Relaxed point defects in AgZr5In2 (I4/mcm)

Each is one defect in a periodic cell, named by the atoms that it adds and removes. Nearby atoms may have rearranged, and its site needn't be the most stable one. Unless it was free, the lattice is the bulk crystal's, which may come from another functional.

One In vacancy (Ag6In11Zr30, net moment 17.9 μB), relaxed in r2SCAN:
47
Lattice="0 11.4483 0 5.7242 -5.7242 8.1269 22.8966 0 16.2537" pbc="T T T"
Zr 2.56 0.83 2.714
Zr 3.186 6.463 2.854
In 3.878 1.824 5.428
Zr 6.624 3.144 5.405
Zr 4.854 8.209 5.39
Ag 5.705 5.699 6.748
Zr 6.044 0.161 6.779
Zr 6.65 -3.25 8.127
Zr 8.921 -0.953 8.127
Zr 8.451 1.997 8.127
Zr 8.144 4.924 8.127
In 9.61 7.58 8.127
Ag 11.386 0.019 9.449
Zr 11.482 5.679 9.461
Zr 12.335 2.455 10.727
In 9.537 3.711 10.714
Zr 10.592 -2.587 10.83
Zr 13.975 -0.917 10.811
Zr 14.64 4.786 10.794
In 13.33 7.568 10.807
Zr 11.399 5.601 12.121
Ag 11.494 -0.04 12.17
Zr 17.123 -0.123 12.26
Zr 14.634 6.463 13.4
Zr 14.009 0.83 13.54
In 13.326 3.743 13.482
In 19.054 1.844 13.574
Zr 16.316 3.137 13.552
In 15.261 -2.013 13.667
Zr 18.059 8.179 13.655
Zr 17.206 -0.045 14.92
Ag 17.111 5.743 14.932
In 19.16 -1.906 16.254
Zr 20.447 0.939 16.254
Zr 18.128 3.238 16.254
In 21.179 3.921 16.254
Zr 19.76 6.575 16.254
Zr 22.198 8.84 16.254
Ag 22.877 -0.025 17.633
Zr 23.217 5.886 17.602
In 21.05 -3.9 18.953
Zr 23.796 -2.58 18.976
Zr 22.027 2.484 18.991
In 24.774 3.743 19.026
Ag 22.942 -0.04 20.338
Zr 25.423 -0.917 21.697
Zr 26.089 4.786 21.714
